Relaxed structures from a DFT study of Fe on Ga's site at the threading screw (c-type) dislocation in GaN (P63mc)

They can include metastable forms and reference structures, such as a clean host or a free molecule. Learned potentials proposed many of the starting structures, and made any amorphous part.

The defect in the dipole's cell (FeGa335N336, net moment 3 μB), relaxed in r2SCAN:
672
Lattice="17.5781 -19.2567 2.5678 20.6375 19.2567 -2.5087 0 0 10.3674" pbc="T T T"
N 15.376 13.294 -1.382
N 16.967 10.531 -1.335
N 23.312 10.56 -1.303
N 24.89 13.33 -1.291
N 20.137 10.551 -1.241
N 18.539 13.315 -1.183
N 21.715 13.325 -1.157
N 23.282 16.095 -0.987
Ga 13.752 8.693 -0.916
Ga 26.523 8.728 -0.89
N 20.103 16.087 -0.94
Ga 15.346 11.447 -0.795
Ga 15.35 5.945 -0.66
Ga 24.937 5.975 -0.683
Ga 16.945 8.699 -0.682
Ga 23.334 8.723 -0.669
Ga 24.923 11.477 -0.733
Ga 20.139 8.715 -0.598
Ga 18.534 11.459 -0.615
Ga 21.729 11.469 -0.596
Ga 16.926 14.21 -0.564
Ga 18.55 5.959 -0.512
Ga 21.744 5.971 -0.516
Ga 20.119 14.214 -0.454
Ga 23.314 14.223 -0.507
Ga 23.352 3.231 -0.354
Ga 16.964 3.209 -0.331
Ga 20.161 3.219 -0.284
N 4.243 3.238 -0.248
Ga 18.503 16.959 -0.23
Ga 21.693 16.966 -0.22
Ga 12.2 0.461 0.018
Ga 15.394 0.466 -0.011
Ga 18.587 0.468 -0.001
Ga 21.778 0.478 0.002
N 32.81 3.237 0.016
N 7.492 3.226 0.059
N 9.261 0.387 0.234
Ga 2.625 2.287 0.235
Ga 23.4 -2.266 0.374
Ga 5.823 2.285 0.354
Ga 34.447 2.274 0.399
N 28.257 -3.199 0.491
Ga 13.828 -2.281 0.479
N 9.052 5.945 0.502
N 31.231 5.979 0.477
Ga 26.594 -2.25 0.614
N 29.582 3.242 0.646
Ga 31.254 2.297 0.696
N 10.62 8.698 0.696
N 29.655 8.738 0.734
Ga 24.987 -5.019 0.779
N 8.945 -3.143 0.775
N 10.739 3.21 0.806
N 7.426 -5.922 0.918
Ga 12.243 -5.019 0.906
Ga 10.633 -2.242 0.936
Ga 9.049 2.383 0.871
Ga 7.392 5.028 0.873
Ga 32.873 5.035 0.856
N 28.064 5.976 0.927
N 12.224 5.94 0.971
N 13.795 8.692 1.04
Ga 10.649 -7.766 1.14
Ga 26.567 -7.791 1.08
Ga 8.986 7.774 1.149
N 26.485 8.736 1.065
Ga 28.151 -5.014 1.192
N 31.385 -3.187 1.159
N 15.391 11.438 1.159
N 24.896 11.499 1.223
N 5.807 -3.162 1.316
N 26.513 3.169 1.327
Ga 29.711 5.041 1.318
N 15.377 5.917 1.297
N 24.912 5.952 1.272
N 16.967 8.685 1.272
N 23.317 8.72 1.285
N 18.551 11.466 1.339
Ga 29.739 -7.798 1.448
Ga 9.06 -4.981 1.361
N 13.805 3.134 1.436
Ga 10.584 5.02 1.39
N 18.559 5.93 1.444
N 21.739 5.945 1.438
N 20.141 8.706 1.356
N 21.723 11.481 1.358
N 16.97 14.228 1.391
N 23.302 14.254 1.448
Ga 7.475 -7.768 1.496
N 34.507 -3.167 1.531
Ga 29.754 -2.181 1.507
Ga 12.165 7.782 1.536
Ga 28.114 7.81 1.543
N 20.131 14.239 1.5
N 16.981 3.163 1.627
N 23.349 3.178 1.603
Ga 13.756 10.531 1.65
Ga 31.322 -5.046 1.697
N 7.159 -0.369 1.664
N 28.311 0.356 1.662
N 20.166 3.175 1.672
Ga 26.52 10.569 1.714
N 18.535 16.996 1.724
N 21.703 17.003 1.735
Ga 5.871 -5.029 1.784
N 4.156 -0.39 1.808
Ga 28.145 2.291 1.823
Ga 26.538 5.051 1.807
Ga 15.349 7.779 1.839
Ga 24.933 7.808 1.844
Ga 15.365 13.254 1.849
Ga 7.391 -2.251 1.888
N 1.01 -0.408 1.859
N 32.862 -0.376 1.898
N 36.05 -0.407 1.932
N 15.421 0.393 1.945
N 25.007 0.405 1.925
Ga 13.755 5.024 1.866
Ga 16.95 10.525 1.895
Ga 23.332 10.559 1.926
Ga 24.923 13.321 1.937
N 12.254 0.289 1.973
N 18.601 0.416 1.955
N 21.794 0.421 1.959
Ga 18.548 7.788 1.996
Ga 21.741 7.802 1.998
Ga 20.138 10.547 1.989
Ga 18.535 13.289 2.047
N 29.558 -0.283 2.109
Ga 12.233 2.218 2.052
Ga 16.956 5.039 2.094
Ga 23.347 5.055 2.076
Ga 21.727 13.303 2.071
Ga 4.24 -2.279 2.189
Ga 32.89 -2.298 2.17
N 2.613 2.351 2.191
Ga 20.153 5.048 2.157
Ga 23.313 16.059 2.239
N 15.389 -16.027 2.314
N 18.602 -16.024 2.255
N 17.022 -2.336 2.274
N 20.216 -2.327 2.255
N 23.422 -2.326 2.332
Ga 8.803 0.343 2.309
Ga 15.387 2.286 2.313
Ga 24.957 2.306 2.264
N 5.801 2.379 2.304
Ga 20.116 16.044 2.288
N 13.839 -2.36 2.431
Ga 18.574 2.298 2.391
Ga 21.765 2.305 2.385
N 34.436 2.344 2.358
N 16.999 -13.288 2.505
N 20.209 -13.286 2.512
N 18.617 -5.07 2.481
N 21.816 -5.064 2.528
N 18.608 -10.548 2.606
N 17.012 -7.811 2.628
N 20.214 -7.807 2.614
N 15.421 -5.078 2.582
N 26.657 -2.342 2.589
Ga 2.591 0.461 2.593
Ga 5.711 0.473 2.585
N 13.792 -13.282 2.657
N 23.423 -13.293 2.692
N 15.404 -10.548 2.684
N 21.815 -10.548 2.683
N 25.014 -5.053 2.734
Ga 13.85 -0.458 2.75
Ga 17.014 -0.453 2.695
Ga 20.196 -0.446 2.693
Ga 23.391 -0.436 2.712
Ga 26.599 -0.43 2.728
Ga 34.468 0.442 2.706
Ga 31.349 0.548 2.707
Ga 37.642 0.453 2.674
N 31.227 2.433 2.67
Ga 17.006 -16.973 2.809
N 13.813 -7.812 2.794
N 23.415 -7.803 2.753
N 8.963 2.27 2.828
N 7.421 5.058 2.826
N 32.847 5.086 2.812
N 25.016 -10.556 2.916
N 12.201 -10.53 2.91
N 12.232 -5.088 2.858
N 10.678 -2.42 2.896
N 26.603 -7.805 3.036
Ga 18.622 -3.2 2.973
Ga 21.81 -3.191 3.006
Ga 4.198 3.211 2.978
Ga 15.415 -14.224 3.13
Ga 18.604 -14.222 3.062
Ga 21.79 -14.222 3.148
N 10.608 -7.766 3.097
N 28.204 -5.073 3.15
Ga 15.447 -3.208 3.064
Ga 10.717 -0.534 3.105
N 9.032 7.763 3.107
Ga 17.015 -11.47 3.238
Ga 20.201 -11.467 3.24
Ga 17.03 -5.959 3.201
Ga 20.211 -5.952 3.178
Ga 25.01 -3.169 3.178
Ga 32.875 3.209 3.242
Ga 15.431 -8.716 3.341
Ga 18.614 -8.712 3.255
Ga 21.798 -8.708 3.321
Ga 23.394 -5.944 3.306
N 9.007 -4.988 3.322
Ga 7.375 3.177 3.272
N 29.634 5.038 3.279
Ga 13.828 -11.463 3.389
Ga 23.383 -11.471 3.402
N 29.786 -7.806 3.406
Ga 13.854 -5.97 3.382
Ga 12.303 -3.238 3.362
N 10.628 4.969 3.351
Ga 24.975 -8.716 3.537
N 7.43 -7.75 3.454
N 29.939 -2.484 3.474
N 12.206 7.749 3.495
N 28.068 7.799 3.5
Ga 12.239 -8.698 3.569
Ga 26.558 -5.957 3.606
N 31.413 -5.091 3.647
N 13.79 10.526 3.606
Ga 10.651 -11.457 3.682
Ga 10.654 -5.929 3.725
N 5.839 -4.978 3.742
Ga 28.206 -3.24 3.698
Ga 8.979 5.922 3.726
Ga 31.29 5.952 3.703
N 26.485 10.567 3.67
N 7.424 -2.171 3.847
N 27.968 2.238 3.78
N 13.8 4.984 3.824
N 26.468 5.036 3.764
N 15.379 7.762 3.795
N 24.898 7.801 3.799
N 16.963 10.536 3.849
N 15.37 13.304 3.801
Ga 9.062 -8.689 3.9
Ga 28.15 -8.72 3.87
Ga 29.636 3.21 3.878
N 18.555 7.779 3.949
Ga 10.573 8.695 3.923
N 20.135 10.554 3.943
N 23.31 10.563 3.88
N 24.889 13.331 3.893
Ga 29.747 -5.976 4.04
Ga 9.076 -3.162 3.979
N 12.244 2.176 3.997
Ga 10.567 3.136 3.999
N 16.972 5.01 4.049
N 23.312 5.037 4.03
N 21.727 7.794 3.952
Ga 29.701 8.725 3.962
N 18.534 13.319 4.003
N 21.713 13.327 4.027
Ga 7.474 -5.926 4.145
N 32.975 -2.265 4.12
N 4.246 -2.232 4.145
N 20.146 5.026 4.111
Ga 29.724 -0.719 4.155
N 24.881 2.276 4.217
Ga 12.156 5.928 4.198
Ga 28.108 5.975 4.156
N 20.099 16.089 4.245
N 23.281 16.096 4.197
N 15.388 2.246 4.268
N 18.566 2.264 4.345
N 21.735 2.273 4.339
Ga 13.751 8.696 4.268
Ga 26.521 8.731 4.294
Ga 31.379 -3.307 4.414
Ga 15.342 11.454 4.388
Ga 5.889 -3.174 4.54
N 2.634 0.5 4.546
N 5.842 0.534 4.518
Ga 15.348 5.947 4.524
Ga 24.928 5.984 4.501
Ga 16.942 8.702 4.501
Ga 23.331 8.727 4.515
Ga 24.922 11.478 4.451
N 16.983 -0.49 4.65
N 20.165 -0.483 4.648
N 37.659 0.491 4.629
Ga 26.515 3.245 4.554
Ga 20.136 8.718 4.586
Ga 18.531 11.463 4.569
Ga 21.727 11.472 4.588
Ga 16.92 14.216 4.622
N 13.779 -0.507 4.706
N 23.318 -0.482 4.666
N 26.397 -0.487 4.686
N 31.297 0.417 4.667
N 34.48 0.483 4.66
Ga 13.747 3.198 4.658
Ga 18.546 5.962 4.672
Ga 21.738 5.976 4.667
Ga 20.117 14.216 4.73
Ga 23.313 14.224 4.677
N 16.998 -16.917 4.766
Ga 34.51 -3.227 4.76
Ga 23.333 3.24 4.829
N 18.603 -3.226 4.928
Ga 7.502 -0.403 4.902
Ga 27.999 0.501 4.923
N 4.244 3.238 4.935
Ga 16.959 3.211 4.853
Ga 20.151 3.223 4.9
N 18.601 -14.175 5.017
N 15.395 -3.23 5.02
N 21.806 -3.225 4.963
Ga 4.249 -0.449 5.042
Ga 18.497 16.961 4.955
Ga 21.69 16.966 4.965
N 15.401 -14.179 5.085
N 21.798 -14.168 5.102
N 20.213 -5.965 5.132
N 25.012 -3.225 5.137
Ga 1.045 -0.46 5.088
Ga 32.877 -0.5 5.103
N 10.463 -0.405 5.087
N 17.005 -11.442 5.192
N 20.207 -11.439 5.193
N 18.61 -8.703 5.208
N 17.007 -5.965 5.155
Ga 36.072 -0.474 5.161
Ga 12.198 0.461 5.202
Ga 15.389 0.467 5.172
Ga 18.574 0.469 5.183
Ga 21.745 0.48 5.187
Ga 24.882 0.51 5.159
N 7.492 3.226 5.243
N 32.811 3.216 5.2
N 13.804 -11.438 5.344
N 15.405 -8.702 5.295
N 21.815 -8.707 5.275
N 13.796 -5.959 5.338
N 23.419 -5.968 5.262
N 12.167 -3.203 5.326
N 23.41 -11.452 5.356
N 9.261 0.387 5.418
Ga 2.627 2.287 5.419
Ga 15.411 -16.058 5.539
Ga 18.596 -16.051 5.483
N 12.198 -8.697 5.526
N 25.015 -8.723 5.493
Ga 17.011 -2.283 5.503
Ga 20.198 -2.279 5.482
Ga 5.824 2.285 5.538
N 10.607 -11.457 5.639
N 26.616 -5.965 5.564
Ga 23.382 -2.267 5.555
Ga 34.457 2.262 5.58
Ga 17.009 -13.301 5.734
Ga 20.192 -13.297 5.741
N 10.589 -5.93 5.684
Ga 18.613 -5.034 5.711
N 28.239 -3.182 5.66
Ga 13.826 -2.282 5.663
N 9.052 5.945 5.686
N 31.232 5.968 5.66
Ga 18.607 -10.544 5.836
N 28.198 -8.732 5.827
Ga 20.205 -7.788 5.844
Ga 15.427 -5.036 5.812
Ga 21.799 -5.031 5.757
Ga 26.556 -2.252 5.782
Ga 31.263 2.231 5.836
N 29.589 3.202 5.829
Ga 13.832 -13.295 5.885
Ga 23.375 -13.305 5.918
Ga 15.424 -10.543 5.914
Ga 21.792 -10.545 5.912
N 9.018 -8.694 5.857
Ga 17.019 -7.789 5.859
N 10.62 8.698 5.879
N 29.656 8.734 5.918
Ga 13.833 -7.787 6.024
Ga 23.39 -7.79 5.981
N 29.786 -5.958 5.997
Ga 24.977 -5.023 5.963
N 8.944 -3.143 5.959
N 10.739 3.21 5.99
Ga 32.871 5.02 6.04
Ga 24.978 -10.558 6.143
Ga 12.238 -10.539 6.137
N 7.426 -5.921 6.102
Ga 12.243 -5.02 6.09
Ga 10.632 -2.242 6.12
Ga 9.049 2.383 6.055
Ga 7.392 5.028 6.056
N 28.069 5.964 6.11
N 12.224 5.94 6.154
N 13.794 8.694 6.224
N 26.487 8.732 6.25
Ga 10.649 -7.766 6.324
Ga 26.566 -7.79 6.263
Ga 8.985 7.774 6.333
N 15.388 11.442 6.342
Ga 28.142 -5.006 6.371
N 31.354 -3.155 6.351
N 24.896 11.498 6.407
Ga 9.059 -4.981 6.545
N 5.806 -3.161 6.5
N 26.506 3.172 6.515
Ga 29.717 5.02 6.492
N 15.376 5.918 6.481
N 24.911 5.953 6.457
N 16.966 8.687 6.455
N 20.14 8.708 6.54
N 23.316 8.721 6.469
N 18.549 11.47 6.523
N 21.722 11.482 6.542
Ga 29.737 -7.794 6.633
N 13.804 3.134 6.619
Ga 10.584 5.02 6.573
N 18.558 5.932 6.627
N 21.737 5.946 6.623
N 16.961 14.239 6.576
N 23.301 14.255 6.632
Ga 7.475 -7.767 6.681
N 34.496 -3.16 6.719
Ga 29.694 -2.195 6.73
Ga 12.165 7.782 6.72
Ga 28.116 7.803 6.726
N 20.127 14.242 6.683
N 7.158 -0.369 6.848
N 16.979 3.163 6.81
N 23.343 3.181 6.787
Ga 13.754 10.533 6.833
Ga 31.315 -5.031 6.874
N 28.194 0.357 6.903
N 20.163 3.177 6.856
Ga 26.521 10.567 6.898
N 18.523 17.001 6.909
N 21.697 17.004 6.919
Ga 5.87 -5.029 6.968
N 1.008 -0.407 7.044
N 4.155 -0.389 6.992
Ga 28.14 2.295 7.012
Ga 13.755 5.025 7.05
Ga 26.537 5.052 6.992
Ga 15.349 7.78 7.023
Ga 24.933 7.809 7.028
Ga 15.36 13.256 7.033
Ga 7.39 -2.251 7.072
N 32.836 -0.355 7.081
N 36.043 -0.405 7.12
N 15.418 0.393 7.129
N 18.596 0.417 7.139
N 21.782 0.422 7.146
N 24.975 0.411 7.123
Ga 16.948 10.526 7.079
Ga 23.331 10.56 7.11
Ga 24.922 13.32 7.12
N 12.252 0.288 7.157
Ga 12.233 2.218 7.236
Ga 18.547 7.789 7.18
Ga 21.741 7.804 7.182
Ga 20.136 10.549 7.173
Ga 18.53 13.295 7.23
N 29.457 -0.29 7.285
Ga 16.955 5.039 7.278
Ga 20.152 5.049 7.341
Ga 23.345 5.057 7.261
Ga 21.724 13.305 7.255
N 18.605 -16.024 7.439
Ga 4.239 -2.278 7.373
N 20.21 -2.327 7.439
Ga 32.875 -2.278 7.351
N 2.614 2.351 7.375
Ga 23.31 16.06 7.423
N 15.393 -16.028 7.496
N 17.019 -2.336 7.458
N 23.408 -2.326 7.514
Ga 8.802 0.343 7.494
Ga 15.387 2.287 7.497
Ga 24.951 2.311 7.451
N 34.442 2.346 7.539
N 5.801 2.379 7.488
Ga 20.108 16.047 7.471
N 13.838 -2.361 7.615
Ga 18.572 2.298 7.575
Ga 21.762 2.306 7.57
N 16.999 -13.289 7.689
N 20.209 -13.286 7.695
N 18.614 -5.071 7.665
N 21.811 -5.065 7.712
N 13.789 -13.289 7.842
N 18.607 -10.549 7.79
N 17.011 -7.812 7.812
N 20.212 -7.808 7.798
N 15.419 -5.079 7.765
N 26.623 -2.347 7.759
Ga 2.59 0.461 7.777
Ga 5.71 0.473 7.769
N 31.238 2.402 7.835
N 23.423 -13.294 7.875
N 15.402 -10.551 7.868
N 21.814 -10.549 7.867
N 23.412 -7.806 7.937
N 25.004 -5.057 7.919
Ga 13.849 -0.459 7.934
Ga 17.012 -0.453 7.879
Ga 20.191 -0.446 7.879
Ga 23.379 -0.436 7.901
Ga 26.576 -0.434 7.906
Ga 34.448 0.446 7.886
Ga 31.26 0.519 7.882
Ga 37.637 0.454 7.859
Ga 17.01 -16.974 7.992
N 13.812 -7.813 7.978
N 12.231 -5.089 8.042
N 8.963 2.269 8.012
N 7.421 5.057 8.01
N 32.847 5.077 7.994
N 25.015 -10.558 8.099
N 12.199 -10.534 8.094
N 10.678 -2.421 8.08
Ga 18.604 -14.222 8.246
N 26.598 -7.81 8.219
Ga 15.445 -3.209 8.248
Ga 18.618 -3.201 8.157
Ga 21.803 -3.192 8.19
Ga 4.198 3.211 8.162
Ga 15.415 -14.227 8.314
Ga 21.79 -14.223 8.332
N 10.608 -7.768 8.281
N 28.185 -5.075 8.328
Ga 10.716 -0.534 8.289
N 9.032 7.762 8.291
Ga 17.015 -11.471 8.422
Ga 20.2 -11.467 8.424
Ga 18.613 -8.713 8.439
Ga 17.028 -5.96 8.385
Ga 20.209 -5.953 8.362
Ga 24.992 -3.174 8.361
Ga 32.873 3.195 8.419
Ga 15.43 -8.718 8.525
Ga 21.796 -8.71 8.505
Ga 23.388 -5.947 8.491
N 9.007 -4.989 8.506
Ga 12.302 -3.238 8.546
Ga 7.375 3.177 8.455
N 10.629 4.968 8.535
N 29.644 5.038 8.452
Ga 13.827 -11.468 8.573
Ga 23.383 -11.472 8.586
N 7.431 -7.752 8.638
N 29.783 -7.803 8.589
Ga 13.853 -5.971 8.565
Ga 24.972 -8.719 8.721
N 29.864 -2.515 8.667
N 12.207 7.748 8.678
N 28.071 7.796 8.683
Ga 12.238 -8.701 8.753
Ga 26.549 -5.965 8.788
N 31.407 -5.09 8.822
N 13.792 10.522 8.789
Ga 10.651 -11.464 8.864
Ga 10.653 -5.93 8.909
N 5.839 -4.979 8.926
Ga 28.148 -3.243 8.892
N 26.483 5.024 8.948
Ga 8.98 5.921 8.91
Ga 31.295 5.954 8.885
N 26.486 10.565 8.854
N 7.423 -2.171 9.031
N 28.026 2.229 8.97
N 13.801 4.983 9.008
N 15.381 7.76 8.979
N 24.902 7.795 8.983
Ga 9.062 -8.692 9.083
Ga 28.148 -8.72 9.054
Ga 29.675 3.218 9.058
N 18.558 7.776 9.133
N 21.73 7.79 9.136
Ga 10.573 8.693 9.107
Ga 29.703 8.724 9.145
Ga 29.737 -5.971 9.22
Ga 9.075 -3.163 9.163
N 12.246 2.176 9.181
Ga 10.568 3.135 9.183
N 16.975 5.009 9.233
N 23.32 5.03 9.214
Ga 7.474 -5.927 9.329
N 4.244 -2.232 9.329
N 32.945 -2.238 9.305
N 20.15 5.022 9.295
Ga 28.117 5.972 9.339
Fe 30.043 -0.809 9.37
N 24.91 2.271 9.402
Ga 12.157 5.927 9.382
N 15.391 2.246 9.452
N 18.573 2.263 9.529
N 21.75 2.27 9.524
Ga 31.361 -3.316 9.593
Ga 5.888 -3.174 9.724
N 2.63 0.5 9.73
N 5.84 0.533 9.702
Ga 26.547 3.23 9.739
N 16.991 -0.489 9.835
N 20.186 -0.481 9.834
N 34.446 0.493 9.842
N 37.647 0.492 9.814
Ga 13.749 3.197 9.842
N 16.999 -16.916 9.949
Ga 34.491 -3.212 9.941
N 13.783 -0.507 9.89
N 23.375 -0.477 9.856
N 26.55 -0.469 9.867
Ga 28.197 0.493 10.029
N 31.202 0.533 9.981
N 18.609 -3.224 10.112
N 21.819 -3.22 10.148
Ga 7.501 -0.403 10.086
N 18.601 -14.175 10.201
N 15.398 -3.229 10.204
Ga 4.246 -0.449 10.225
N 15.403 -14.179 10.269
N 21.799 -14.168 10.286
N 17.009 -5.965 10.339
N 20.217 -5.962 10.317
N 25.037 -3.212 10.325
Ga 1.038 -0.459 10.271
Ga 32.833 -0.463 10.304
Ga 36.052 -0.468 10.341
N 10.464 -0.405 10.27
Ga 24.97 0.499 10.328
N 17.005 -11.441 10.375
N 20.208 -11.439 10.377
N 18.611 -8.702 10.392
N 23.425 -5.963 10.448
N 23.41 -11.452 10.54
N 13.804 -11.44 10.527
N 15.405 -8.702 10.479
N 21.816 -8.705 10.459
N 13.797 -5.959 10.522
N 12.169 -3.202 10.51
Ga 15.412 -16.058 10.723
Ga 18.596 -16.051 10.667
N 12.199 -8.696 10.709
N 25.015 -8.723 10.677
N 26.621 -5.969 10.748
Ga 17.014 -2.283 10.687
Ga 20.206 -2.278 10.666
N 10.609 -11.456 10.821
Ga 17.01 -13.301 10.918
Ga 20.192 -13.296 10.924
N 10.59 -5.93 10.868
Ga 18.615 -5.033 10.894
Ga 21.804 -5.028 10.941
Ga 18.607 -10.543 11.02
N 9.019 -8.695 11.04
N 28.198 -8.735 11.011
Ga 17.02 -7.789 11.042
Ga 20.206 -7.787 11.028
Ga 15.429 -5.035 10.995
Ga 13.831 -13.299 11.067
Ga 23.375 -13.305 11.102
Ga 15.424 -10.544 11.098
Ga 21.793 -10.544 11.096
Ga 13.834 -7.787 11.208
Ga 23.392 -7.787 11.166
N 29.792 -5.966 11.178
Ga 24.978 -10.559 11.327
Ga 12.239 -10.539 11.321
